Relaxed structures from a DFT study of bis(N,N'-diisopropylacetamidinato)manganese adsorbed on bare Cu(111)

They can include metastable forms and reference structures, such as a clean host or a free molecule. Learned potentials proposed many of the starting structures, and made any amorphous part.

A slab (C16Cu108H34MnN4, net moment 4.8 μB), relaxed in r2SCAN+rVV10 with the first 54 atoms held:
163
Lattice="13.0813 0 0 -6.5407 11.3288 0 0 0 30" pbc="T T F"
Cu 2.907 0 5
Cu 7.267 0 5
Cu 11.628 0 5
Cu 0.727 1.259 5
Cu 5.087 1.259 5
Cu 9.448 1.259 5
Cu -1.454 2.518 5
Cu 2.907 2.518 5
Cu 7.267 2.518 5
Cu 0.727 3.776 5
Cu 5.087 3.776 5
Cu 9.448 3.776 5
Cu -1.454 5.035 5
Cu 2.907 5.035 5
Cu 7.267 5.035 5
Cu -3.634 6.294 5
Cu 0.727 6.294 5
Cu 5.087 6.294 5
Cu -1.454 7.553 5
Cu 2.907 7.553 5
Cu 7.267 7.553 5
Cu -3.634 8.811 5
Cu 0.727 8.811 5
Cu 5.087 8.811 5
Cu -5.814 10.07 5
Cu -1.454 10.07 5
Cu 2.907 10.07 5
Cu 1.454 0 7.056
Cu 5.814 0 7.056
Cu 10.174 0 7.056
Cu -0.727 1.259 7.056
Cu 3.634 1.259 7.056
Cu 7.994 1.259 7.056
Cu 1.454 2.518 7.056
Cu 5.814 2.518 7.056
Cu 10.174 2.518 7.056
Cu -0.727 3.776 7.056
Cu 3.634 3.776 7.056
Cu 7.994 3.776 7.056
Cu -2.907 5.035 7.056
Cu 1.454 5.035 7.056
Cu 5.814 5.035 7.056
Cu -0.727 6.294 7.056
Cu 3.634 6.294 7.056
Cu 7.994 6.294 7.056
Cu -2.907 7.553 7.056
Cu 1.454 7.553 7.056
Cu 5.814 7.553 7.056
Cu -5.087 8.811 7.056
Cu -0.727 8.811 7.056
Cu 3.634 8.811 7.056
Cu -2.907 10.07 7.056
Cu 1.454 10.07 7.056
Cu 5.814 10.07 7.056
Cu 2.175 1.249 9.096
Cu 6.531 1.24 9.092
Cu 10.893 1.243 9.088
Cu -0.004 2.508 9.087
Cu 4.354 2.507 9.092
Cu 8.707 2.492 9.075
Cu -2.183 3.784 9.112
Cu 2.169 3.771 9.091
Cu 6.538 3.766 9.094
Cu -0.042 5.03 9.137
Cu 4.355 5.023 9.098
Cu 8.725 5.048 9.128
Cu 2.175 6.279 9.093
Cu 6.537 6.292 9.103
Cu -0.006 7.539 9.09
Cu 4.357 7.541 9.1
Cu 8.729 7.512 9.141
Cu -2.191 8.804 9.081
Cu 2.179 8.795 9.095
Cu 6.543 8.794 9.109
Cu -4.374 10.059 9.089
Cu -0.004 10.056 9.095
Cu 4.355 10.052 9.094
Cu -2.189 11.317 9.093
Cu 2.172 11.304 9.092
Cu 6.539 11.303 9.11
Cu -2.203 6.281 9.154
Cu 0.721 1.243 11.112
Cu 5.075 1.248 11.133
Cu 9.435 1.214 11.123
Cu 2.896 2.513 11.126
Cu 7.236 2.485 11.13
Cu 11.623 2.484 11.093
Cu 9.387 3.697 11.053
Cu 0.716 3.767 11.125
Cu 5.071 3.756 11.129
Cu 2.895 5.021 11.138
Cu 7.24 5.016 11.119
Cu 0.734 6.294 11.126
Cu 5.075 6.282 11.125
Cu 2.903 7.537 11.142
Cu -1.426 7.606 11.097
Cu -3.627 8.819 11.111
Cu 0.742 8.806 11.133
Cu 5.085 8.792 11.14
Cu 2.905 10.046 11.143
Cu -1.455 10.079 11.126
Cu -3.637 11.318 11.127
Cu 0.721 11.313 11.137
Cu 5.076 11.297 11.126
Cu 7.279 7.54 11.186
Cu 7.276 10.036 11.186
Cu -1.48 5.042 11.27
Cu 9.425 6.311 11.422
H 9.289 3.864 13.039
N -2.549 5.525 12.992
H 0.728 0.995 13.231
H -1.388 3.028 13.339
H 5.29 6.25 13.385
Mn -4.385 8.197 13.502
H 3.133 0.356 13.597
C 9.998 4.341 13.747
H -0.181 5.068 13.784
H -0.257 9.155 13.806
C -1.87 6.386 13.861
H -1.769 10.047 13.887
H 6.629 5.273 13.986
C 10.999 3.267 14.155
H 0.237 6.735 14.157
H 12.533 0.456 14.312
C 0.46 0.871 14.291
C 5.734 5.819 14.29
C -0.5 5.947 14.335
N -2.421 7.493 14.251
H 10.456 2.351 14.402
C -1.036 9.505 14.489
N -5.157 9.907 14.561
C 2.887 0.526 14.653
H 0.45 1.867 14.741
H 5.019 5.101 14.699
H 8.519 5.597 14.698
H 2.916 1.605 14.822
N 7.011 7.866 14.756
H -1.494 3.557 15.028
C 9.179 4.77 14.953
C -5.038 11.307 14.961
C -1.679 8.333 15.216
C 7.009 9.137 15.154
H -0.584 10.206 15.195
H 3.659 0.061 15.264
H 8.572 3.934 15.309
C 6.029 6.925 15.289
H -0.495 5.721 15.406
H 5.075 7.451 15.429
H -0.878 7.745 15.667
H 9.821 5.096 15.777
H 1.357 0.053 16.049
H -3.456 9.32 15.985
H 5.678 10.629 15.969
C 6.112 9.669 16.242
C -2.611 8.737 16.351
H 5.307 8.984 16.491
H 7.385 5.804 16.562
C 6.455 6.365 16.648
H -3.002 7.85 16.855
H 5.687 5.696 17.046
H -2.063 9.335 17.082
H 6.706 9.829 17.146
H 6.615 7.168 17.369

A slab (C16Cu108H34MnN4, net moment 4.6 μB), relaxed in r2SCAN+rVV10 with the first 54 atoms held:
163
Lattice="13.0813 0 0 -6.5407 11.3288 0 0 0 30" pbc="T T F"
Cu 2.907 0 5
Cu 7.267 0 5
Cu 11.628 0 5
Cu 0.727 1.259 5
Cu 5.087 1.259 5
Cu 9.448 1.259 5
Cu -1.454 2.518 5
Cu 2.907 2.518 5
Cu 7.267 2.518 5
Cu 0.727 3.776 5
Cu 5.087 3.776 5
Cu 9.448 3.776 5
Cu -1.454 5.035 5
Cu 2.907 5.035 5
Cu 7.267 5.035 5
Cu -3.634 6.294 5
Cu 0.727 6.294 5
Cu 5.087 6.294 5
Cu -1.454 7.553 5
Cu 2.907 7.553 5
Cu 7.267 7.553 5
Cu -3.634 8.811 5
Cu 0.727 8.811 5
Cu 5.087 8.811 5
Cu -5.814 10.07 5
Cu -1.454 10.07 5
Cu 2.907 10.07 5
Cu 1.454 0 7.056
Cu 5.814 0 7.056
Cu 10.174 0 7.056
Cu -0.727 1.259 7.056
Cu 3.634 1.259 7.056
Cu 7.994 1.259 7.056
Cu 1.454 2.518 7.056
Cu 5.814 2.518 7.056
Cu 10.174 2.518 7.056
Cu -0.727 3.776 7.056
Cu 3.634 3.776 7.056
Cu 7.994 3.776 7.056
Cu -2.907 5.035 7.056
Cu 1.454 5.035 7.056
Cu 5.814 5.035 7.056
Cu -0.727 6.294 7.056
Cu 3.634 6.294 7.056
Cu 7.994 6.294 7.056
Cu -2.907 7.553 7.056
Cu 1.454 7.553 7.056
Cu 5.814 7.553 7.056
Cu -5.087 8.811 7.056
Cu -0.727 8.811 7.056
Cu 3.634 8.811 7.056
Cu -2.907 10.07 7.056
Cu 1.454 10.07 7.056
Cu 5.814 10.07 7.056
Cu 8.732 0.009 9.135
Cu 2.177 1.249 9.091
Cu 6.536 1.248 9.087
Cu 10.871 1.245 9.137
Cu -0.009 2.507 9.09
Cu 4.351 2.513 9.088
Cu 8.73 2.476 9.147
Cu 2.17 3.765 9.095
Cu 6.533 3.764 9.09
Cu 10.892 3.763 9.095
Cu -0.007 5.022 9.092
Cu 4.348 5.03 9.093
Cu 8.712 5.015 9.093
Cu -2.19 6.275 9.094
Cu 2.175 6.282 9.093
Cu 6.528 6.276 9.089
Cu -0.007 7.531 9.093
Cu 8.709 7.536 9.088
Cu -2.181 8.79 9.083
Cu 2.176 8.803 9.088
Cu 6.507 8.797 9.143
Cu 4.368 10.033 9.125
Cu -4.37 10.054 9.086
Cu -0.002 10.056 9.087
Cu -2.184 11.314 9.082
Cu 6.529 11.32 9.087
Cu 4.366 7.566 9.154
Cu 5.053 1.248 11.099
Cu 0.722 1.251 11.11
Cu -1.45 2.512 11.12
Cu 2.895 2.51 11.134
Cu 7.247 2.517 11.107
Cu 0.72 3.766 11.142
Cu 5.07 3.761 11.133
Cu 9.441 3.765 11.128
Cu -1.458 5.017 11.136
Cu 2.892 5.018 11.135
Cu 7.258 5.012 11.14
Cu 0.712 6.266 11.142
Cu 5.082 6.263 11.128
Cu 9.442 6.268 11.135
Cu -1.464 7.524 11.132
Cu 2.875 7.524 11.122
Cu 7.262 7.505 11.105
Cu -3.628 8.781 11.098
Cu 0.708 8.784 11.11
Cu -1.478 10.044 11.113
Cu 2.894 10.04 11.114
Cu -5.807 10.069 11.099
Cu -3.632 11.315 11.116
Cu 0.698 11.3 11.095
Cu 5.086 11.309 11.115
Cu 9.425 1.234 11.48
Cu 5.091 8.793 11.482
H 6.646 1.431 13.113
H 7.874 8.586 13.112
H 1.132 1.01 13.414
H 0.309 9.012 13.412
H -5.782 10.23 13.474
Mn 3.993 10.676 13.468
H 0.685 11.118 13.472
N 9.482 1.159 13.653
H 9.518 3.783 13.72
H 5.004 6.239 13.716
N 5.04 8.863 13.656
C 7.032 0.775 13.903
C 7.491 9.243 13.904
C 10.545 1.941 14.103
H -0.175 3.015 14.145
H 1.615 7.006 14.139
C 3.977 8.08 14.104
H -1.875 3.991 14.2
H 3.316 6.03 14.193
N 11.669 1.317 14.265
N 2.852 8.703 14.265
C 10.306 3.402 14.374
C 4.215 6.618 14.37
C 1.049 1.315 14.463
C 8.285 1.354 14.515
C 0.39 8.705 14.461
C 6.237 8.666 14.517
H 6.236 0.666 14.643
H 8.116 2.43 14.641
H 6.405 7.59 14.643
H -4.793 9.349 14.643
H 1.91 1.951 14.68
C -0.235 2.077 14.716
C 1.674 7.942 14.713
H -0.471 8.068 14.675
H 1.11 0.423 15.089
H 0.33 9.595 15.089
H 9.993 3.563 15.409
H 4.527 6.454 15.405
H 5.817 10.356 15.804
H 2.168 10.993 15.801
C 8.556 0.744 15.893
C 5.968 9.277 15.895
C -0.345 2.395 16.208
C 1.782 7.619 16.204
H 9.452 1.171 16.351
H -1.213 3.01 16.442
H 2.65 7.003 16.437
H 5.072 8.851 16.354
H 0.548 2.926 16.544
H 0.889 7.087 16.538
H 7.713 0.916 16.566
H 6.812 9.104 16.568
H -0.422 1.466 16.778
H 1.859 8.546 16.777

A slab (C16Cu108H34MnN4, net moment 4.6 μB), relaxed in r2SCAN+rVV10 with the first 54 atoms held:
163
Lattice="13.0813 0 0 -6.5407 11.3288 0 0 0 30" pbc="T T F"
Cu 2.907 0 5
Cu 7.267 0 5
Cu 11.628 0 5
Cu 0.727 1.259 5
Cu 5.087 1.259 5
Cu 9.448 1.259 5
Cu -1.454 2.518 5
Cu 2.907 2.518 5
Cu 7.267 2.518 5
Cu 0.727 3.776 5
Cu 5.087 3.776 5
Cu 9.448 3.776 5
Cu -1.454 5.035 5
Cu 2.907 5.035 5
Cu 7.267 5.035 5
Cu -3.634 6.294 5
Cu 0.727 6.294 5
Cu 5.087 6.294 5
Cu -1.454 7.553 5
Cu 2.907 7.553 5
Cu 7.267 7.553 5
Cu -3.634 8.811 5
Cu 0.727 8.811 5
Cu 5.087 8.811 5
Cu -5.814 10.07 5
Cu -1.454 10.07 5
Cu 2.907 10.07 5
Cu 1.454 0 7.056
Cu 5.814 0 7.056
Cu 10.174 0 7.056
Cu -0.727 1.259 7.056
Cu 3.634 1.259 7.056
Cu 7.994 1.259 7.056
Cu 1.454 2.518 7.056
Cu 5.814 2.518 7.056
Cu 10.174 2.518 7.056
Cu -0.727 3.776 7.056
Cu 3.634 3.776 7.056
Cu 7.994 3.776 7.056
Cu -2.907 5.035 7.056
Cu 1.454 5.035 7.056
Cu 5.814 5.035 7.056
Cu -0.727 6.294 7.056
Cu 3.634 6.294 7.056
Cu 7.994 6.294 7.056
Cu -2.907 7.553 7.056
Cu 1.454 7.553 7.056
Cu 5.814 7.553 7.056
Cu -5.087 8.811 7.056
Cu -0.727 8.811 7.056
Cu 3.634 8.811 7.056
Cu -2.907 10.07 7.056
Cu 1.454 10.07 7.056
Cu 5.814 10.07 7.056
Cu 2.172 1.246 9.09
Cu 6.531 1.238 9.095
Cu 10.889 1.251 9.091
Cu -0.012 2.504 9.09
Cu 4.351 2.502 9.095
Cu 8.713 2.501 9.088
Cu -2.173 3.792 9.147
Cu 2.171 3.761 9.087
Cu 6.532 3.752 9.089
Cu -0.032 5.025 9.135
Cu 4.356 5.016 9.091
Cu 8.716 5.018 9.088
Cu -2.167 6.262 9.136
Cu 2.166 6.276 9.09
Cu 6.538 6.279 9.085
Cu 4.351 7.54 9.087
Cu 8.719 7.538 9.086
Cu 0.009 7.564 9.134
Cu -2.182 8.791 9.092
Cu 2.145 8.797 9.145
Cu 6.539 8.803 9.08
Cu -4.368 10.062 9.09
Cu 4.347 10.058 9.086
Cu -2.184 11.313 9.091
Cu 2.167 11.32 9.089
Cu 6.528 11.319 9.091
Cu 0.008 10.03 9.151
Cu 0.72 1.235 11.125
Cu 5.076 1.239 11.132
Cu 9.436 1.242 11.143
Cu 2.9 2.49 11.138
Cu 7.252 2.493 11.141
Cu 11.618 2.487 11.118
Cu 0.732 3.743 11.109
Cu 5.077 3.746 11.135
Cu 9.422 3.733 11.111
Cu 2.901 5.003 11.112
Cu 7.239 5.002 11.106
Cu 0.723 6.273 11.125
Cu 5.089 6.264 11.114
Cu 9.419 6.281 11.093
Cu -1.464 7.544 11.132
Cu 2.91 7.513 11.098
Cu 7.244 7.543 11.112
Cu -3.649 8.797 11.106
Cu 5.093 8.803 11.093
Cu -1.481 10.06 11.117
Cu 2.898 10.081 11.103
Cu 7.255 10.057 11.128
Cu -3.649 11.319 11.126
Cu 0.72 11.319 11.135
Cu 5.079 11.314 11.133
Cu -1.471 5.02 11.461
Cu 0.717 8.793 11.516
H 8.901 5.764 12.96
H 3.515 8.85 13.011
H 3.203 4.999 13.471
Mn -0.351 6.841 13.533
H 2.923 7.237 13.483
H 0.06 2.273 13.618
N -1.486 5.061 13.621
N 0.704 8.674 13.645
H -3.303 10.432 13.595
H 0.622 11.267 13.843
C 3.147 8.243 13.85
H -4.045 8.856 13.854
H 11.444 2.483 14.018
H 9.88 3.858 13.989
C 9.312 5.909 13.973
H -3.303 6.892 14.02
H 5.432 0.072 14.144
C -0.45 4.278 14.116
C -0.35 9.393 14.221
C -0.631 2.796 14.289
C -2.778 4.82 14.319
N 0.65 4.921 14.365
C -3.63 9.729 14.367
C -0.2 10.874 14.442
H 1.797 3.159 14.454
C 3.118 4.817 14.548
C 1.928 8.88 14.473
H 2.121 9.959 14.547
H 8.447 5.885 14.64
H 3.971 8.166 14.563
N -1.378 8.689 14.566
H 3.944 4.161 14.83
C 1.794 4.165 14.894
H -4.437 10.2 14.934
H 3.239 5.766 15.072
H -0.407 2.464 15.304
C -2.478 9.349 15.287
H -0.008 11.105 15.495
H -2.095 10.274 15.733
C -2.575 4.783 15.836
H 1.497 7.258 15.842
C 1.705 8.331 15.885
H -3.436 7.566 16.08
H -1.968 3.936 16.154
H -2.08 5.697 16.172
H 9.542 4.709 16.343
C 1.665 4.048 16.415
C -2.939 8.465 16.44
H 0.862 8.813 16.384
H 2.596 8.484 16.498
H 0.732 3.569 16.715
H 2.496 3.468 16.822
H 1.69 5.043 16.865
H -2.093 8.166 17.061
H -3.645 9.016 17.064

A slab (C16Cu108H34MnN4, net moment 4.5 μB), relaxed in r2SCAN+rVV10 with the first 54 atoms held:
163
Lattice="13.0813 0 0 -6.5407 11.3288 0 0 0 30" pbc="T T F"
Cu 2.907 0 5
Cu 7.267 0 5
Cu 11.628 0 5
Cu 0.727 1.259 5
Cu 5.087 1.259 5
Cu 9.448 1.259 5
Cu -1.454 2.518 5
Cu 2.907 2.518 5
Cu 7.267 2.518 5
Cu 0.727 3.776 5
Cu 5.087 3.776 5
Cu 9.448 3.776 5
Cu -1.454 5.035 5
Cu 2.907 5.035 5
Cu 7.267 5.035 5
Cu -3.634 6.294 5
Cu 0.727 6.294 5
Cu 5.087 6.294 5
Cu -1.454 7.553 5
Cu 2.907 7.553 5
Cu 7.267 7.553 5
Cu -3.634 8.811 5
Cu 0.727 8.811 5
Cu 5.087 8.811 5
Cu -5.814 10.07 5
Cu -1.454 10.07 5
Cu 2.907 10.07 5
Cu 1.454 0 7.056
Cu 5.814 0 7.056
Cu 10.174 0 7.056
Cu -0.727 1.259 7.056
Cu 3.634 1.259 7.056
Cu 7.994 1.259 7.056
Cu 1.454 2.518 7.056
Cu 5.814 2.518 7.056
Cu 10.174 2.518 7.056
Cu -0.727 3.776 7.056
Cu 3.634 3.776 7.056
Cu 7.994 3.776 7.056
Cu -2.907 5.035 7.056
Cu 1.454 5.035 7.056
Cu 5.814 5.035 7.056
Cu -0.727 6.294 7.056
Cu 3.634 6.294 7.056
Cu 7.994 6.294 7.056
Cu -2.907 7.553 7.056
Cu 1.454 7.553 7.056
Cu 5.814 7.553 7.056
Cu -5.087 8.811 7.056
Cu -0.727 8.811 7.056
Cu 3.634 8.811 7.056
Cu -2.907 10.07 7.056
Cu 1.454 10.07 7.056
Cu 5.814 10.07 7.056
Cu 6.536 1.246 9.098
Cu 10.891 1.247 9.091
Cu 2.178 1.251 9.089
Cu -0.007 2.51 9.095
Cu 4.356 2.504 9.098
Cu 8.719 2.515 9.107
Cu 2.176 3.765 9.093
Cu 6.533 3.762 9.095
Cu 10.894 3.778 9.117
Cu -0.023 5.023 9.12
Cu 4.354 5.02 9.096
Cu 8.718 5.029 9.115
Cu -2.194 6.278 9.129
Cu 2.171 6.28 9.097
Cu 6.531 6.277 9.095
Cu -0.013 7.538 9.104
Cu 4.351 7.538 9.099
Cu 8.717 7.524 9.121
Cu -2.181 8.792 9.102
Cu 2.173 8.795 9.098
Cu 6.531 8.796 9.092
Cu -4.366 10.056 9.092
Cu -0.003 10.056 9.093
Cu 4.349 10.052 9.093
Cu -2.183 11.316 9.094
Cu 2.173 11.314 9.095
Cu 6.53 11.319 9.085
Cu 0.728 1.229 11.107
Cu 5.081 1.242 11.142
Cu 9.432 1.233 11.122
Cu 2.905 2.499 11.14
Cu 7.253 2.501 11.134
Cu 11.612 2.495 11.101
Cu 0.737 3.758 11.119
Cu 5.076 3.756 11.141
Cu 2.904 5.019 11.135
Cu 7.249 5.012 11.125
Cu 0.724 6.282 11.13
Cu 5.067 6.272 11.136
Cu 2.897 7.535 11.142
Cu 7.234 7.531 11.119
Cu -3.636 8.798 11.105
Cu 0.719 8.792 11.133
Cu 5.067 8.791 11.141
Cu 2.893 10.049 11.141
Cu -1.456 10.059 11.122
Cu 7.246 10.059 11.107
Cu -3.637 11.323 11.121
Cu 0.718 11.311 11.132
Cu 5.072 11.298 11.119
Cu 9.436 3.765 11.17
Cu -1.472 5.032 11.241
Cu 9.445 6.259 11.242
Cu -1.462 7.527 11.169
H 11.453 2.67 13.182
H -3.47 8.613 13.175
H 0.797 3.593 13.283
H 7.184 7.696 13.291
H -0.351 1.523 13.666
H 7.867 2.152 13.685
H 0.122 9.123 13.697
H -4.742 9.763 13.67
H 9.557 1.81 14.042
C -0.879 2.435 13.954
H 1.897 5.497 14.023
Mn -2.548 5.641 14.041
H 6.085 5.796 14.025
C -4.215 8.848 13.952
H -1.569 9.468 14.045
C 0.084 3.59 14.148
C 7.903 7.695 14.149
H 6.401 4.07 14.175
N -0.664 4.833 14.182
N 8.648 6.45 14.172
H 1.576 7.221 14.184
C 8.576 1.956 14.496
C -0.59 9.323 14.505
C 6.612 5.047 14.615
C 8.096 5.294 14.593
C -0.114 5.99 14.603
C 1.37 6.241 14.62
H 11.648 2.24 14.873
N 8.99 4.373 14.892
N -1.01 6.907 14.905
H -3.653 9.04 14.867
H 8.281 1.021 14.98
H -0.296 10.259 14.987
H 1.295 2.285 15.359
C 0.894 3.299 15.416
C 7.106 7.982 15.425
H 6.704 8.997 15.375
C 8.586 3.109 15.494
C -0.607 8.172 15.506
H 1.731 3.976 15.563
H 6.208 5.051 15.631
H 1.778 6.233 15.633
H 6.269 7.306 15.579
H 7.564 3.21 15.88
H 0.413 8.07 15.897
H 0.238 3.361 16.289
H 7.769 7.919 16.293
H 10.533 2.803 16.398
H -2.557 8.483 16.402
C 9.484 2.831 16.696
C -1.509 8.455 16.704
H 9.229 1.875 17.158
H -1.255 9.411 17.164
H 9.375 3.62 17.442
H -1.404 7.667 17.452

The free adsorbate (C16H34MnN4, net moment 5 μB), relaxed in r2SCAN+rVV10:
55
C16H34MnN4
Mn -0.131 0.063 0.003
C -2.826 -1.893 1.737
C -2.934 -0.376 1.826
C -2.604 0.103 3.241
N -2.03 0.208 0.86
C -2.247 1.38 0.268
C -3.53 2.147 0.429
N -1.22 1.782 -0.479
C -1.242 2.949 -1.334
C 0.197 3.365 -1.612
C -1.987 2.671 -2.639
H -3.087 -2.24 0.736
H -1.797 -2.201 1.943
H -3.482 -2.381 2.46
H -3.973 -0.095 1.599
H -2.673 1.189 3.317
H -1.58 -0.183 3.493
H -3.278 -0.338 3.979
H -4.354 1.596 -0.031
H -3.478 3.129 -0.033
H -3.776 2.269 1.485
H -1.737 3.789 -0.824
H 0.236 4.248 -2.252
H 0.728 2.552 -2.115
H 0.72 3.584 -0.68
H -1.989 3.548 -3.291
H -3.023 2.383 -2.447
H -1.503 1.847 -3.169
C 2.056 0.336 3
C 2.762 -0.048 1.705
C 3.63 1.108 1.204
N 1.761 -0.404 0.723
C 1.95 -1.315 -0.232
C 3.213 -2.131 -0.302
N 0.907 -1.415 -1.056
C 0.76 -2.344 -2.165
C 1.687 -2.038 -3.346
C 0.801 -3.818 -1.755
H 1.466 -0.499 3.381
H 2.772 0.638 3.767
H 1.376 1.172 2.815
H 3.415 -0.906 1.919
H 4.136 0.846 0.273
H 2.999 1.978 1.006
H 4.385 1.387 1.942
H 3.293 -2.689 -1.227
H 4.089 -1.488 -0.207
H 3.241 -2.841 0.529
H -0.257 -2.163 -2.53
H 1.414 -2.649 -4.21
H 1.6 -0.988 -3.626
H 2.734 -2.238 -3.117
H 1.799 -4.141 -1.454
H 0.486 -4.451 -2.588
H 0.123 -3.993 -0.918

A slab (C16Cu108H34MnN4, net moment 4.7 μB), relaxed in rev-vdW-DF2 with the first 54 atoms held:
163
Lattice="13.2553 0 0 -6.6277 11.4794 0 0 0 30.399" pbc="T T F"
Cu 2.946 0 5.066
Cu 7.364 0 5.066
Cu 11.783 0 5.066
Cu 0.737 1.276 5.066
Cu 5.155 1.276 5.066
Cu 9.574 1.276 5.066
Cu -1.473 2.551 5.066
Cu 2.946 2.551 5.066
Cu 7.364 2.551 5.066
Cu 0.737 3.826 5.066
Cu 5.155 3.826 5.066
Cu 9.574 3.826 5.066
Cu -1.473 5.102 5.066
Cu 2.946 5.102 5.066
Cu 7.364 5.102 5.066
Cu -3.682 6.378 5.066
Cu 0.737 6.378 5.066
Cu 5.155 6.378 5.066
Cu -1.473 7.654 5.066
Cu 2.946 7.654 5.066
Cu 7.364 7.654 5.066
Cu -3.682 8.928 5.066
Cu 0.737 8.928 5.066
Cu 5.155 8.928 5.066
Cu -5.891 10.204 5.066
Cu -1.473 10.204 5.066
Cu 2.946 10.204 5.066
Cu 1.473 0 7.15
Cu 5.891 0 7.15
Cu 10.309 0 7.15
Cu -0.737 1.276 7.15
Cu 3.682 1.276 7.15
Cu 8.1 1.276 7.15
Cu 1.473 2.551 7.15
Cu 5.891 2.551 7.15
Cu 10.309 2.551 7.15
Cu -0.737 3.826 7.15
Cu 3.682 3.826 7.15
Cu 8.1 3.826 7.15
Cu -2.946 5.102 7.15
Cu 1.473 5.102 7.15
Cu 5.891 5.102 7.15
Cu -0.737 6.378 7.15
Cu 3.682 6.378 7.15
Cu 8.1 6.378 7.15
Cu -2.946 7.654 7.15
Cu 1.473 7.654 7.15
Cu 5.891 7.654 7.15
Cu -5.155 8.928 7.15
Cu -0.737 8.928 7.15
Cu 3.682 8.928 7.15
Cu -2.946 10.204 7.15
Cu 1.473 10.204 7.15
Cu 5.891 10.204 7.15
Cu 2.203 1.26 9.211
Cu 6.616 1.252 9.212
Cu 11.035 1.254 9.204
Cu -0.006 2.537 9.201
Cu 4.409 2.535 9.21
Cu 8.82 2.518 9.189
Cu -2.214 3.832 9.23
Cu 2.196 3.817 9.21
Cu 6.623 3.812 9.212
Cu 4.411 5.085 9.214
Cu 8.84 5.112 9.247
Cu 2.201 6.358 9.212
Cu 6.625 6.372 9.223
Cu -0.01 7.635 9.208
Cu 4.413 7.637 9.217
Cu -2.227 8.915 9.204
Cu 2.205 8.906 9.215
Cu 6.63 8.901 9.232
Cu -4.432 10.182 9.214
Cu -0.007 10.184 9.214
Cu 4.412 10.178 9.213
Cu 2.199 11.448 9.212
Cu 6.625 11.446 9.225
Cu -2.219 11.463 9.21
Cu -0.047 5.093 9.258
Cu -2.236 6.358 9.278
Cu 8.845 7.607 9.276
Cu 0.728 1.251 11.249
Cu 11.775 2.509 11.23
Cu 9.507 3.736 11.19
Cu -1.449 7.699 11.242
Cu 9.558 1.222 11.272
Cu 5.138 1.257 11.283
Cu 2.929 2.537 11.276
Cu 7.33 2.51 11.281
Cu 0.721 3.808 11.274
Cu 5.135 3.798 11.273
Cu 2.93 5.079 11.287
Cu 7.339 5.074 11.266
Cu 0.739 6.369 11.271
Cu 5.14 6.357 11.265
Cu 2.94 7.628 11.294
Cu -3.678 8.922 11.294
Cu 0.747 8.914 11.283
Cu 5.152 8.898 11.291
Cu -1.48 10.206 11.27
Cu 2.941 10.171 11.294
Cu 7.369 10.159 11.33
Cu 5.141 11.438 11.269
Cu -3.69 11.46 11.27
Cu 0.727 11.454 11.288
Cu -1.506 5.103 11.426
Cu 7.378 7.628 11.359
Cu 9.546 6.375 11.632
H 9.475 3.892 13.247
N -2.559 5.575 13.186
H 0.627 0.821 13.415
H -1.353 3.07 13.471
H 5.506 6.089 13.555
Mn -4.431 8.211 13.683
H 3.086 0.256 13.774
C 10.199 4.37 13.947
H -0.166 5.165 13.964
C -1.889 6.454 14.049
H -0.301 9.265 14.016
H -1.834 10.145 14.089
H 6.89 5.181 14.192
C 11.228 3.3 14.316
H 0.221 6.846 14.36
N -2.462 7.562 14.435
H 12.632 0.245 14.525
C 0.382 0.688 14.487
C 5.963 5.697 14.48
C -0.508 6.039 14.527
H 10.698 2.371 14.578
C -1.098 9.602 14.698
N -5.252 9.89 14.74
C 2.83 0.413 14.837
H 0.354 1.687 14.947
H 5.271 4.952 14.902
N 7.148 7.818 14.926
H 2.824 1.499 15.014
H 8.743 5.614 14.972
C -5.168 11.299 15.144
H -1.409 3.591 15.179
C 9.417 4.777 15.191
C 7.103 9.093 15.333
C -1.735 8.411 15.412
H -0.656 10.304 15.422
C 6.199 6.837 15.462
H -3.006 11.449 15.453
H 8.82 3.927 15.555
H -0.503 5.795 15.604
H 5.214 7.329 15.581
H -0.922 7.826 15.864
H 10.09 5.09 16.007
H 5.72 10.553 16.146
H -3.54 9.36 16.2
H -5.311 11.361 16.243
C 6.179 9.595 16.418
C -2.675 8.787 16.558
H 5.379 8.885 16.648
H 7.584 5.789 16.792
C 6.624 6.319 16.846
H -3.048 7.88 17.058
H 5.87 5.621 17.242
H -2.131 9.391 17.299
H 6.758 9.761 17.341
H 6.736 7.144 17.564
